Relaxed structures from a DFT study of Pt(CH3)Cp adsorbed on Si-terminated PtSi(011) (axes b < a < c)

They can include metastable forms and reference structures, such as a clean host or a free molecule. Learned potentials proposed many of the starting structures, and made any amorphous part.

A slab (C6H8Pt49Si48), relaxed in rev-vdW-DF2 with the first 48 atoms held:
111
Lattice="13.2958 0 0 -5.9615 11.8844 0 0 0 25" pbc="T T F"
Si 6.135 1.099 6
Si 12.101 1.52 6
Si 1.321 4.07 6
Si 7.286 4.491 6
Si -3.494 7.041 6
Si 2.472 7.462 6
Si 4.988 10.012 6
Si -2.342 10.433 6
Pt 3.877 0.831 6.859
Pt 8.06 2.352 6.859
Pt -0.938 3.802 6.859
Pt 3.245 5.323 6.859
Pt 7.544 6.773 6.859
Pt -1.569 8.294 6.859
Pt 2.729 9.744 6.859
Pt 6.912 11.265 6.859
Pt 10.164 0.376 7.21
Pt 1.167 1.826 7.21
Pt 5.35 3.347 7.21
Pt 9.648 4.797 7.21
Pt 0.535 6.318 7.21
Pt 4.834 7.768 7.21
Pt -4.279 9.289 7.21
Pt 0.019 10.739 7.21
Si 7.906 0.108 8.069
Si 10.422 2.658 8.069
Si 3.091 3.079 8.069
Si 5.607 5.629 8.069
Si -1.723 6.051 8.069
Si 0.793 8.601 8.069
Si 6.758 9.022 8.069
Si -4.021 11.572 8.069
Si 4.608 0.151 9.099
Si 7.124 2.701 9.099
Si -0.206 3.122 9.099
Si 2.31 5.672 9.099
Si 8.275 6.093 9.099
Si -2.505 8.643 9.099
Si 3.461 9.065 9.099
Si 5.977 11.615 9.099
Pt 0.567 0.984 9.958
Pt 4.866 2.433 9.958
Pt 9.049 3.955 9.958
Pt 0.051 5.405 9.958
Pt 4.234 6.926 9.958
Pt 8.533 8.376 9.958
Pt -0.58 9.897 9.958
Pt 3.719 11.347 9.958
Pt 6.351 4.922 10.235
Pt 6.952 0.464 10.255
Pt 11.18 1.962 10.278
Pt 2.133 3.442 10.266
Pt -2.659 6.409 10.257
Pt 1.548 7.905 10.256
Pt 5.782 9.415 10.259
Pt -3.279 10.875 10.279
Si 6.51 7.255 10.993
Si 2.84 1.299 11.126
Si 8.951 1.628 11.123
Si -1.943 4.256 11.127
Si 4.108 4.613 11.12
Si -0.682 7.587 11.126
Si 1.697 10.208 11.125
Si 7.788 10.564 11.134
Si -0.447 1.223 12.298
Si 5.505 1.618 12.297
Si 8.045 4.146 12.28
Si 0.697 4.622 12.307
Si 3.212 7.172 12.305
Si 9.199 7.615 12.258
Si -1.599 10.146 12.29
Si 4.396 10.572 12.306
Pt 10.021 5.452 12.937
Pt 1.525 2.446 13.048
Pt 5.665 3.943 12.996
Pt 7.207 6.346 13.025
Pt 5.206 8.353 13.006
Pt 0.391 11.332 13.037
Pt 10.541 0.978 13.117
Pt 0.895 6.932 13.059
Pt -3.928 9.863 13.116
Pt 3.544 0.409 13.21
Pt 7.82 1.876 13.172
Pt 3.016 4.9 13.241
Pt -1.79 7.875 13.21
Pt 2.434 9.35 13.212
Pt 6.708 10.811 13.237
Pt -1.256 3.398 13.252
Si 3.795 2.716 14.149
Si -1.064 5.696 14.132
Si 5.009 6.131 14.12
Si 7.449 8.561 14.108
Si 1.275 0.186 14.175
Si 9.797 3.144 14.229
Si 0.152 9.097 14.186
Si 2.663 11.643 14.171
Pt 8.12 4.645 15.023
C 7.45 7.843 15.924
C 5.536 6.304 15.99
C 7.095 6.321 16.043
H 8.404 8.097 16.41
H 7.604 2.503 16.533
H 5.092 5.46 16.541
C 5.173 7.652 16.521
C 6.233 8.49 16.518
C 7.523 3.582 16.711
H 4.163 7.924 16.831
H 6.202 9.537 16.825
H 6.483 3.837 16.953
H 7.369 6.053 17.079
H 8.179 3.872 17.546

A slab (C6H8Pt49Si48), relaxed in rev-vdW-DF2 with the first 48 atoms held:
111
Lattice="13.2958 0 0 -5.9615 11.8844 0 0 0 25" pbc="T T F"
Si 6.135 1.099 6
Si 12.101 1.52 6
Si 1.321 4.07 6
Si 7.286 4.491 6
Si -3.494 7.041 6
Si 2.472 7.462 6
Si 4.988 10.012 6
Si -2.342 10.433 6
Pt 3.877 0.831 6.859
Pt 8.06 2.352 6.859
Pt -0.938 3.802 6.859
Pt 3.245 5.323 6.859
Pt 7.544 6.773 6.859
Pt -1.569 8.294 6.859
Pt 2.729 9.744 6.859
Pt 6.912 11.265 6.859
Pt 10.164 0.376 7.21
Pt 1.167 1.826 7.21
Pt 5.35 3.347 7.21
Pt 9.648 4.797 7.21
Pt 0.535 6.318 7.21
Pt 4.834 7.768 7.21
Pt -4.279 9.289 7.21
Pt 0.019 10.739 7.21
Si 7.906 0.108 8.069
Si 10.422 2.658 8.069
Si 3.091 3.079 8.069
Si 5.607 5.629 8.069
Si -1.723 6.051 8.069
Si 0.793 8.601 8.069
Si 6.758 9.022 8.069
Si -4.021 11.572 8.069
Si 4.608 0.151 9.099
Si 7.124 2.701 9.099
Si -0.206 3.122 9.099
Si 2.31 5.672 9.099
Si 8.275 6.093 9.099
Si -2.505 8.643 9.099
Si 3.461 9.065 9.099
Si 5.977 11.615 9.099
Pt 0.567 0.984 9.958
Pt 4.866 2.433 9.958
Pt 9.049 3.955 9.958
Pt 0.051 5.405 9.958
Pt 4.234 6.926 9.958
Pt 8.533 8.376 9.958
Pt -0.58 9.897 9.958
Pt 3.719 11.347 9.958
Pt 5.826 9.404 10.249
Pt -3.282 10.883 10.23
Pt 6.95 0.476 10.282
Pt 11.164 1.973 10.27
Pt 2.139 3.436 10.271
Pt 6.366 4.934 10.268
Pt -2.688 6.415 10.257
Pt 1.535 7.898 10.255
Si 2.852 1.284 11.117
Si 8.923 1.662 11.137
Si -1.97 4.279 11.119
Si 4.135 4.593 11.116
Si 6.613 7.227 11.083
Si -0.704 7.576 11.106
Si 1.688 10.213 11.119
Si 7.818 10.524 11.189
Si 4.378 10.546 12.218
Si -0.424 1.121 12.309
Si 5.559 1.68 12.288
Si 8.033 4.211 12.307
Si 0.704 4.558 12.278
Si 3.13 7.098 12.267
Si -1.504 10.137 12.286
Si 9.161 7.632 12.419
Pt 5.116 8.313 12.767
Pt 10.544 0.944 12.974
Pt 1.536 2.364 13.036
Pt 10.026 5.401 13.03
Pt 0.866 6.861 13.031
Pt -3.756 9.914 12.987
Pt 5.721 3.967 13.109
Pt 0.411 11.37 13.113
Pt 3.655 0.469 13.204
Pt -1.244 3.35 13.182
Pt 3.011 4.822 13.204
Pt 7.25 6.405 13.24
Pt -1.77 7.821 13.205
Pt 2.381 9.304 13.19
Pt 7.847 1.929 13.262
Pt 6.832 10.671 13.357
Si 1.398 0.077 14.102
Si 9.793 3.142 14.148
Si 4.966 6.137 14.081
Si 3.841 2.721 14.201
Si -1.021 5.646 14.173
Si 0.136 9.064 14.167
Si 2.592 11.651 14.213
Si 6.686 8.496 14.561
Pt 4.565 10.595 14.916
H 11.608 0.96 15.852
C 4.797 6.753 15.915
H 2.562 6.46 16.196
C 5.641 8.038 16.179
C 11.373 0.001 16.326
C 3.402 7.156 16.252
H 5.152 5.894 16.513
C 4.618 9.137 16.507
C 3.312 8.467 16.562
H 6.33 11.432 16.723
H 2.389 8.989 16.82
H 6.342 7.879 17.014
H 10.644 0.143 17.136
H 4.877 9.741 17.384

A slab (C6H8Pt49Si48), relaxed in rev-vdW-DF2 with the first 48 atoms held:
111
Lattice="13.2958 0 0 -5.9615 11.8844 0 0 0 25" pbc="T T F"
Si 6.135 1.099 6
Si 12.101 1.52 6
Si 1.321 4.07 6
Si 7.286 4.491 6
Si -3.494 7.041 6
Si 2.472 7.462 6
Si 4.988 10.012 6
Si -2.342 10.433 6
Pt 3.877 0.831 6.859
Pt 8.06 2.352 6.859
Pt -0.938 3.802 6.859
Pt 3.245 5.323 6.859
Pt 7.544 6.773 6.859
Pt -1.569 8.294 6.859
Pt 2.729 9.744 6.859
Pt 6.912 11.265 6.859
Pt 10.164 0.376 7.21
Pt 1.167 1.826 7.21
Pt 5.35 3.347 7.21
Pt 9.648 4.797 7.21
Pt 0.535 6.318 7.21
Pt 4.834 7.768 7.21
Pt -4.279 9.289 7.21
Pt 0.019 10.739 7.21
Si 7.906 0.108 8.069
Si 10.422 2.658 8.069
Si 3.091 3.079 8.069
Si 5.607 5.629 8.069
Si -1.723 6.051 8.069
Si 0.793 8.601 8.069
Si 6.758 9.022 8.069
Si -4.021 11.572 8.069
Si 4.608 0.151 9.099
Si 7.124 2.701 9.099
Si -0.206 3.122 9.099
Si 2.31 5.672 9.099
Si 8.275 6.093 9.099
Si -2.505 8.643 9.099
Si 3.461 9.065 9.099
Si 5.977 11.615 9.099
Pt 0.567 0.984 9.958
Pt 4.866 2.433 9.958
Pt 9.049 3.955 9.958
Pt 0.051 5.405 9.958
Pt 4.234 6.926 9.958
Pt 8.533 8.376 9.958
Pt -0.58 9.897 9.958
Pt 3.719 11.347 9.958
Pt 5.796 9.407 10.221
Pt 6.952 0.476 10.281
Pt 11.164 1.97 10.264
Pt 2.147 3.441 10.279
Pt 6.357 4.928 10.263
Pt -2.675 6.411 10.258
Pt 1.541 7.9 10.255
Pt -3.27 10.869 10.291
Si 6.551 7.248 11.013
Si 2.849 1.292 11.134
Si 8.929 1.651 11.137
Si -1.957 4.269 11.113
Si -0.692 7.58 11.124
Si 1.676 10.21 11.12
Si 7.804 10.543 11.129
Si 4.13 4.601 11.152
Si 4.357 10.556 12.23
Si -0.38 1.215 12.281
Si 5.53 1.655 12.305
Si 8.046 4.141 12.29
Si 0.743 4.603 12.292
Si 3.192 7.152 12.303
Si 9.201 7.582 12.311
Si -1.612 10.129 12.317
Pt 5.194 8.389 12.839
Pt 10.586 0.959 12.96
Pt 10.031 5.373 13.02
Pt 1.576 2.444 13.065
Pt 5.706 3.948 13.106
Pt 7.259 6.338 13.069
Pt 0.889 6.891 13.059
Pt 0.374 11.345 13.083
Pt 3.581 0.413 13.217
Pt -1.222 3.378 13.19
Pt -1.787 7.829 13.218
Pt 2.379 9.318 13.193
Pt -3.907 9.801 13.209
Pt 6.779 10.794 13.239
Pt 7.842 1.879 13.257
Pt 3.06 4.909 13.278
Si 9.807 3.099 14.14
Si 5.061 6.227 14.11
Si 1.329 0.167 14.169
Si 3.837 2.717 14.197
Si -1.014 5.66 14.163
Si 7.214 8.551 14.229
Si 0.131 9.081 14.177
Si 2.615 11.617 14.202
Pt 4.691 10.709 14.977
C 5.388 6.9 15.919
C 6.364 8.14 15.959
H 10.5 1.2 16.186
C 11.011 0.261 16.438
H 5.844 6.02 16.411
C 5.485 9.31 16.449
H 12.097 0.429 16.474
C 4.176 7.382 16.635
H 7.144 7.937 16.715
H 3.332 6.729 16.862
C 4.243 8.701 16.932
H 6.012 9.983 17.135
H 3.461 9.264 17.444
H 4.691 11.774 17.408

A slab (C6H8Pt49Si48), relaxed in rev-vdW-DF2 with the first 48 atoms held:
111
Lattice="13.2958 0 0 -5.9615 11.8844 0 0 0 25" pbc="T T F"
Si 6.135 1.099 6
Si 12.101 1.52 6
Si 1.321 4.07 6
Si 7.286 4.491 6
Si -3.494 7.041 6
Si 2.472 7.462 6
Si 4.988 10.012 6
Si -2.342 10.433 6
Pt 3.877 0.831 6.859
Pt 8.06 2.352 6.859
Pt -0.938 3.802 6.859
Pt 3.245 5.323 6.859
Pt 7.544 6.773 6.859
Pt -1.569 8.294 6.859
Pt 2.729 9.744 6.859
Pt 6.912 11.265 6.859
Pt 10.164 0.376 7.21
Pt 1.167 1.826 7.21
Pt 5.35 3.347 7.21
Pt 9.648 4.797 7.21
Pt 0.535 6.318 7.21
Pt 4.834 7.768 7.21
Pt -4.279 9.289 7.21
Pt 0.019 10.739 7.21
Si 7.906 0.108 8.069
Si 10.422 2.658 8.069
Si 3.091 3.079 8.069
Si 5.607 5.629 8.069
Si -1.723 6.051 8.069
Si 0.793 8.601 8.069
Si 6.758 9.022 8.069
Si -4.021 11.572 8.069
Si 4.608 0.151 9.099
Si 7.124 2.701 9.099
Si -0.206 3.122 9.099
Si 2.31 5.672 9.099
Si 8.275 6.093 9.099
Si -2.505 8.643 9.099
Si 3.461 9.065 9.099
Si 5.977 11.615 9.099
Pt 0.567 0.984 9.958
Pt 4.866 2.433 9.958
Pt 9.049 3.955 9.958
Pt 0.051 5.405 9.958
Pt 4.234 6.926 9.958
Pt 8.533 8.376 9.958
Pt -0.58 9.897 9.958
Pt 3.719 11.347 9.958
Pt 2.146 3.426 10.249
Pt 6.953 0.472 10.266
Pt 11.17 1.968 10.274
Pt 6.357 4.939 10.267
Pt -2.683 6.403 10.261
Pt 1.546 7.913 10.273
Pt 5.805 9.383 10.258
Pt -3.248 10.895 10.262
Si 7.778 10.603 11.042
Si 8.937 1.645 11.13
Si -1.977 4.261 11.14
Si 4.115 4.615 11.121
Si 6.507 7.233 11.126
Si -0.691 7.582 11.115
Si 1.69 10.217 11.13
Si 2.838 1.3 11.191
Si -0.441 1.229 12.289
Si 5.477 1.619 12.308
Si 8.015 4.185 12.293
Si 0.681 4.658 12.284
Si 3.225 7.186 12.29
Si 9.187 7.508 12.283
Si -1.589 10.144 12.26
Si 4.344 10.552 12.289
Pt -3.939 9.821 12.867
Pt 10.504 0.986 13.045
Pt 1.502 2.532 12.968
Pt 5.684 3.939 13.041
Pt 0.363 11.338 13.046
Pt 9.999 5.371 13.063
Pt 0.895 6.94 13.063
Pt 5.21 8.359 13.056
Pt 6.637 10.822 13.089
Pt 7.794 1.894 13.201
Pt 3.019 4.93 13.212
Pt 7.224 6.374 13.241
Pt -1.804 7.837 13.191
Pt 2.412 9.349 13.218
Pt 3.501 0.42 13.325
Pt -1.278 3.41 13.267
Si 3.722 2.721 14.082
Si 7.469 8.74 14.113
Si 9.727 3.122 14.206
Si -1.012 5.706 14.171
Si 4.948 6.138 14.173
Si 0.12 9.102 14.184
Si 2.638 11.638 14.189
Si -4.405 11.45 14.56
Pt -0.114 1.15 14.891
H 0.782 3.485 15.832
C 7.622 9.225 16.012
C -4.948 10.589 16.19
C 0.481 2.549 16.316
C 6.215 9.524 16.428
H 5.442 8.755 16.474
C 7.244 11.623 16.544
H 8.098 8.399 16.563
C 6.005 10.842 16.654
H 1.313 2.159 16.918
H -4.146 10.531 16.941
H 5.041 11.281 16.912
H -0.396 2.724 16.96
H 0.137 0.374 17.408

A slab (C6H8Pt49Si48), relaxed in rev-vdW-DF2 with the first 48 atoms held:
111
Lattice="13.2958 0 0 -5.9615 11.8844 0 0 0 25" pbc="T T F"
Si 6.135 1.099 6
Si 12.101 1.52 6
Si 1.321 4.07 6
Si 7.286 4.491 6
Si -3.494 7.041 6
Si 2.472 7.462 6
Si 4.988 10.012 6
Si -2.342 10.433 6
Pt 3.877 0.831 6.859
Pt 8.06 2.352 6.859
Pt -0.938 3.802 6.859
Pt 3.245 5.323 6.859
Pt 7.544 6.773 6.859
Pt -1.569 8.294 6.859
Pt 2.729 9.744 6.859
Pt 6.912 11.265 6.859
Pt 10.164 0.376 7.21
Pt 1.167 1.826 7.21
Pt 5.35 3.347 7.21
Pt 9.648 4.797 7.21
Pt 0.535 6.318 7.21
Pt 4.834 7.768 7.21
Pt -4.279 9.289 7.21
Pt 0.019 10.739 7.21
Si 7.906 0.108 8.069
Si 10.422 2.658 8.069
Si 3.091 3.079 8.069
Si 5.607 5.629 8.069
Si -1.723 6.051 8.069
Si 0.793 8.601 8.069
Si 6.758 9.022 8.069
Si -4.021 11.572 8.069
Si 4.608 0.151 9.099
Si 7.124 2.701 9.099
Si -0.206 3.122 9.099
Si 2.31 5.672 9.099
Si 8.275 6.093 9.099
Si -2.505 8.643 9.099
Si 3.461 9.065 9.099
Si 5.977 11.615 9.099
Pt 0.567 0.984 9.958
Pt 4.866 2.433 9.958
Pt 9.049 3.955 9.958
Pt 0.051 5.405 9.958
Pt 4.234 6.926 9.958
Pt 8.533 8.376 9.958
Pt -0.58 9.897 9.958
Pt 3.719 11.347 9.958
Pt 6.946 0.461 10.241
Pt 6.371 4.943 10.233
Pt 11.189 1.97 10.286
Pt 2.124 3.435 10.261
Pt -2.671 6.409 10.254
Pt 1.543 7.913 10.252
Pt 5.799 9.383 10.281
Pt -3.273 10.888 10.274
Si 4.109 4.636 11.05
Si 2.828 1.3 11.14
Si 8.959 1.617 11.102
Si -1.963 4.268 11.14
Si 6.526 7.245 11.134
Si -0.691 7.588 11.114
Si 1.696 10.209 11.124
Si 7.787 10.563 11.13
Si 8.046 4.208 12.234
Si -0.462 1.256 12.323
Si 5.508 1.633 12.279
Si 0.671 4.6 12.301
Si 3.229 7.185 12.299
Si 9.191 7.627 12.282
Si -1.596 10.156 12.29
Si 4.394 10.583 12.311
Pt 5.698 4 12.921
Pt 10.009 5.432 13.002
Pt 0.897 6.929 13.024
Pt 0.383 11.331 13.037
Pt 10.52 1.013 13.121
Pt 7.805 1.879 13.121
Pt 1.531 2.428 13.101
Pt 2.996 4.888 13.123
Pt 5.205 8.351 13.102
Pt -3.907 9.925 13.059
Pt 3.576 0.465 13.249
Pt 7.275 6.366 13.233
Pt -1.806 7.863 13.192
Pt 2.431 9.352 13.213
Pt 6.679 10.823 13.217
Pt -1.288 3.437 13.274
Si 3.88 2.799 14.128
Si 5.001 6.065 14.118
Si 2.662 11.657 14.143
Si 1.281 0.19 14.168
Si 9.641 3.239 14.206
Si -1.027 5.722 14.154
Si 7.492 8.662 14.167
Si 0.143 9.074 14.167
Pt 7.37 3.731 15.211
C 4.302 3.211 15.995
C 4.869 5.603 15.985
C 5.504 4.193 16.167
C 3.128 4.063 16.394
C 3.435 5.379 16.368
H 8.372 1.673 16.561
H 4.419 2.279 16.568
H 2.134 3.659 16.595
H 2.73 6.19 16.559
H 5.387 6.379 16.571
C 7.747 2.533 16.843
H 5.79 4.13 17.233
H 6.803 2.172 17.274
H 8.282 3.147 17.587
